Relaxed structures: Fm-3m Ag(111) on Pnma BiCuS2(001)

14 cells of Ag(111) on 4 of BiCuS2(001), with [11-2] along [1-20]; the film is strained by −0.3% and −4.5% in the plane and +2.1% along its normal. The learned potential PET-MAD placed the film on the substrate, for up to three pairs of terminations. DFT then relaxed up to 6 Å on each side of the interface, with the rest of the substrate held and the rest of the film rigid, and the same atoms of each slab alone.

The interface (Ag70Bi32Cu32S64), relaxed in r2SCAN+rVV10:
198
Lattice="7.7835 6.1787 0 -7.7835 6.1787 0 0 0 51.84" pbc="T T F"
S -4.865 5.334 6.582
S -0.973 5.334 6.582
S 2.918 5.334 6.582
S -0.973 11.513 6.582
Cu -0.971 1.258 7.276
Cu -4.863 7.437 7.276
Cu -0.971 7.437 7.276
Cu 2.921 7.437 7.276
S 0.976 2.244 7.757
S -2.916 8.422 7.757
S 0.976 8.422 7.757
S 4.867 8.422 7.757
Bi -2.92 4.765 8.28
Bi 0.972 4.765 8.28
Bi 4.864 4.765 8.28
Bi 0.972 10.944 8.28
Bi -0.976 1.469 10.258
Bi -4.868 7.648 10.258
Bi -0.976 7.648 10.258
Bi 2.916 7.648 10.258
S -4.865 3.983 10.734
S -0.973 3.982 10.734
S 2.918 3.982 10.734
S -0.973 10.161 10.734
Cu -2.919 4.657 11.795
Cu 0.973 4.657 11.795
Cu 4.865 4.658 11.795
Cu 0.973 10.836 11.795
S -6.811 6.933 11.91
S -2.919 6.933 11.91
S 0.973 6.933 11.91
S 4.865 6.933 11.91
S -2.919 3.844 13.927
S 0.973 3.844 13.927
S -2.919 10.022 13.927
S 0.973 10.022 13.927
Cu 0.973 1.568 14.042
Cu -2.919 7.747 14.042
Cu 0.973 7.747 14.042
Cu 4.865 7.747 14.042
S -0.973 0.854 15.092
S -4.865 7.033 15.092
S -0.973 7.033 15.092
S 2.919 7.033 15.092
Bi -4.865 4.52 15.625
Bi -0.973 4.52 15.625
Bi 2.919 4.52 15.625
Bi -0.973 10.699 15.625
Bi 0.973 1.659 17.404
Bi -2.919 7.837 17.404
Bi 0.973 7.837 17.404
Bi 4.865 7.837 17.404
S -2.919 5.324 17.937
S 0.973 5.324 17.937
S 4.865 5.324 17.937
S 0.973 11.503 17.937
Cu -4.865 4.611 18.987
Cu -0.973 4.611 18.987
Cu 2.919 4.611 18.987
Cu -0.973 10.789 18.987
S -0.973 2.335 19.102
S 2.919 2.335 19.102
S -0.973 8.514 19.102
S 2.919 8.514 19.102
S -4.865 5.424 21.119
S -0.973 5.424 21.119
S 2.919 5.424 21.119
S 6.811 5.424 21.119
Cu -0.973 1.521 21.234
Cu -4.865 7.7 21.234
Cu -0.973 7.7 21.234
Cu 2.919 7.7 21.234
S 0.973 2.235 22.284
S -2.919 8.414 22.284
S 0.973 8.414 22.284
S 4.865 8.414 22.284
Bi -2.919 4.748 22.817
Bi 0.973 4.748 22.817
Bi 4.865 4.748 22.817
Bi 0.973 10.927 22.817
Bi -0.973 1.431 24.596
Bi -4.865 7.609 24.596
Bi -0.973 7.609 24.596
Bi 2.919 7.609 24.596
S -4.865 3.944 25.129
S -0.973 3.944 25.129
S 2.919 3.944 25.129
S -0.973 10.122 25.129
Cu -2.919 4.657 26.179
Cu 0.973 4.657 26.179
Cu 4.865 4.658 26.179
Cu 0.973 10.836 26.179
S -6.811 6.933 26.294
S -2.919 6.933 26.294
S 0.973 6.933 26.294
S 4.865 6.933 26.294
S -2.919 3.844 28.311
S 0.973 3.844 28.311
S -2.919 10.022 28.311
S 0.973 10.022 28.311
Cu 0.973 1.568 28.426
Cu -2.919 7.747 28.426
Cu 0.973 7.747 28.426
Cu 4.865 7.747 28.426
S -4.867 7.02 29.441
S -0.973 0.858 29.475
S -0.969 7.038 29.472
S 2.914 7.033 29.46
Bi -4.857 4.499 30.005
Bi -0.983 4.511 30.018
Bi 2.907 4.509 29.972
Bi -0.962 10.688 30.003
Bi -2.935 7.958 31.619
Bi 0.984 1.72 31.679
Bi 0.98 7.915 31.708
Bi 4.854 7.906 31.693
S -2.948 5.45 32.269
S 0.918 5.443 32.446
S -6.762 5.428 32.46
S 4.928 5.438 32.49
Cu 2.916 4.656 33.127
S -0.975 2.533 33.319
S 2.929 2.41 33.434
Cu -1.104 4.838 33.441
S -0.997 8.552 33.403
S 2.929 8.625 33.442
Cu -0.897 10.875 33.436
Cu -4.761 4.763 33.481
Ag -7.25 5.961 35.541
Ag -2.786 4.257 35.611
Ag 5.532 5.544 35.629
Ag -4.471 6.417 35.641
Ag -1.665 6.837 35.568
Ag 3.869 7.735 35.744
Ag -3.34 9.082 35.747
Ag -1.13 1.991 35.77
Ag 1.646 2.447 35.779
Ag 0.018 4.673 35.787
Ag 2.772 5.11 35.774
Ag 1.097 7.295 35.752
Ag -0.561 9.535 35.813
Ag 2.207 9.979 35.814
Ag -2.67 2.622 38.092
Ag 0.113 3.042 38.136
Ag 2.892 3.485 38.138
Ag -4.319 4.829 38.108
Ag -1.557 5.264 38.079
Ag 1.236 5.703 38.143
Ag 4.025 6.157 38.104
Ag 6.794 6.577 38.071
Ag -6.005 7.008 38.076
Ag -3.218 7.463 38.062
Ag -0.455 7.896 38.104
Ag 2.328 8.351 38.137
Ag -2.124 10.117 38.12
Ag 0.667 10.563 38.132
Ag 0.238 1.443 40.506
Ag -1.43 3.65 40.506
Ag 1.349 4.091 40.506
Ag 4.129 4.532 40.506
Ag -5.878 5.415 40.506
Ag -3.098 5.856 40.506
Ag -0.319 6.298 40.506
Ag 2.461 6.739 40.506
Ag 5.241 7.181 40.506
Ag -4.766 8.063 40.506
Ag -1.986 8.505 40.506
Ag 0.793 8.946 40.506
Ag 3.573 9.387 40.506
Ag -0.875 11.152 40.506
Ag -1.29 2.033 42.897
Ag 1.49 2.475 42.897
Ag -2.958 4.24 42.897
Ag -0.178 4.681 42.897
Ag 2.602 5.123 42.897
Ag 5.382 5.564 42.897
Ag -7.405 6.005 42.897
Ag -4.626 6.447 42.897
Ag -1.846 6.888 42.897
Ag 0.934 7.329 42.897
Ag 3.714 7.771 42.897
Ag -3.514 9.095 42.897
Ag -0.734 9.536 42.897
Ag 2.046 9.977 42.897
Ag -2.807 2.617 45.316
Ag -0.027 3.059 45.316
Ag 2.753 3.5 45.316
Ag -4.475 4.824 45.316
Ag -1.695 5.265 45.316
Ag 1.085 5.707 45.316
Ag 3.865 6.148 45.316
Ag 6.645 6.589 45.316
Ag -6.143 7.031 45.316
Ag -3.363 7.472 45.316
Ag -0.583 7.913 45.316
Ag 2.197 8.355 45.316
Ag -2.251 10.12 45.316
Ag 0.529 10.561 45.316

The strained slab of Fm-3m Ag(111) alone (Ag70), relaxed in r2SCAN+rVV10:
70
Lattice="7.7835 6.1787 0 -7.7835 6.1787 0 0 0 23.04" pbc="T T F"
Ag -1.136 2.026 6.712
Ag 1.645 2.467 6.711
Ag -2.805 4.232 6.713
Ag -0.025 4.673 6.712
Ag 2.756 5.116 6.71
Ag 5.536 5.556 6.71
Ag -7.252 5.998 6.712
Ag -4.472 6.439 6.712
Ag -1.692 6.88 6.712
Ag 1.088 7.321 6.711
Ag 3.868 7.762 6.71
Ag -3.361 9.087 6.71
Ag -0.581 9.527 6.71
Ag 2.2 9.969 6.712
Ag -2.665 2.611 9.128
Ag 0.115 3.054 9.13
Ag 2.894 3.494 9.129
Ag -4.333 4.818 9.129
Ag -1.552 5.26 9.128
Ag 1.228 5.702 9.129
Ag 4.007 6.142 9.128
Ag 6.786 6.584 9.127
Ag -6.002 7.024 9.126
Ag -3.222 7.466 9.128
Ag -0.442 7.907 9.127
Ag 2.338 8.349 9.127
Ag -2.109 10.114 9.128
Ag 0.671 10.556 9.128
Ag 0.243 1.432 11.521
Ag -1.425 3.639 11.521
Ag 1.355 4.08 11.521
Ag 4.135 4.522 11.521
Ag -5.872 5.404 11.521
Ag -3.092 5.846 11.521
Ag -0.313 6.287 11.521
Ag 2.467 6.728 11.521
Ag 5.247 7.17 11.521
Ag -4.76 8.052 11.521
Ag -1.981 8.494 11.521
Ag 0.799 8.935 11.521
Ag 3.579 9.376 11.521
Ag -0.869 11.142 11.521
Ag -1.284 2.022 13.911
Ag 1.496 2.464 13.911
Ag -2.952 4.229 13.911
Ag -0.172 4.67 13.911
Ag 2.608 5.112 13.911
Ag 5.387 5.553 13.911
Ag -7.4 5.994 13.911
Ag -4.62 6.436 13.911
Ag -1.84 6.877 13.911
Ag 0.94 7.318 13.911
Ag 3.719 7.76 13.911
Ag -3.508 9.084 13.911
Ag -0.728 9.525 13.911
Ag 2.052 9.966 13.911
Ag -2.801 2.607 16.33
Ag -0.021 3.048 16.33
Ag 2.759 3.489 16.33
Ag -4.469 4.813 16.33
Ag -1.689 5.255 16.33
Ag 1.091 5.696 16.33
Ag 3.87 6.137 16.33
Ag 6.65 6.579 16.33
Ag -6.137 7.02 16.33
Ag -3.357 7.461 16.33
Ag -0.577 7.903 16.33
Ag 2.203 8.344 16.33
Ag -2.245 10.109 16.33
Ag 0.535 10.551 16.33
